MgLa2CN (Cmmm)

This crystal was derived from MgLa2N2 (I4/mmm; itself a constructed crystal) by making a 1 + 1 superlattice of N and C (110) planes (on the ordered crystal's own axes).

VASP relaxed the cell in r2SCAN, with PBE PAW potentials (C, N, Mg, La), a 520 eV cutoff, Gaussian smearing of 0.1 eV. That geometry also served for the hybrid HSE06 (VASP). A copy was also relaxed with PBEsol (VASP) and the machine-learned potential PET-OMAD-S.

Computing times, on virtual CPUs of a shared Intel Xeon server
Method | k-points | One run
r2SCAN (VASP) | 6×6×6 | 3.1 min on 8 CPUs
PBEsol (VASP) | 6×6×6 | 3 min on 4 CPUs
rMGGAC (VASP) | 6×6×6 | 8.1 min on 8 CPUs
revTPSS (VASP) | 6×6×6 | 13 min on 2 CPUs
HSE06 (VASP) | 6×6×6 | 30 min on 16 CPUs
HSEsol (VASP) | 6×6×6 | 53 min on 16 CPUs
PET-OMAD-S | n/a | under 1 s on 1 CPU
One run is the wall time to compute the 10-atom cell from scratch, at fixed geometry with those k-points, plus any analysis of its bands, orbitals and charges, which differs between methods. HSE06 (VASP) takes its exact exchange from every second k-point along each axis. HSEsol (VASP) takes its exact exchange from every second k-point along each axis.

The formation energy's elemental references include diamond-cubic C. HSE06 tends to make a metal's bands too wide and its moments too large, so a GGA is often nearer to measurement. The density of states is a broadened average over interpolated bands, and can be 20% or more from the value at the Fermi level itself.

The crystal is orthorhombic, Cmmm (No. 65), with a = 5.490 Å, b = 13.482 Å, c = 5.491 Å. Its sites are C 4i (0, 0.1624, 0); N 4j (0, 0.3422, 1/2); Mg 2a (0, 0, 0), 2c (0, 1/2, 1/2); La 4i (0, 0.3446, 0), 4j (0, 0.1629, 1/2).

At 0 K, PET-OMAD-S finds it unstable, with imaginary vibration at the zone centre (down to 103i cm⁻¹).

Property | Method and value
Formation energy (eV/atom) | r2SCAN gives −0.631, PBEsol gives −0.503, PET-OMAD-S gives −0.423
Volume per atom (Å³) | r2SCAN gives 20.32, PBEsol gives 19.64, PET-OMAD-S gives 19.93
Density of states within 0.4 eV of E_F (states/eV per atom) | r2SCAN gives 0.44, HSE06 gives 0.34, PBEsol gives 0.48

It has no band gap in r2SCAN, and the states at the Fermi level are mainly La d and C p. It has none in HSE06 or HSEsol either.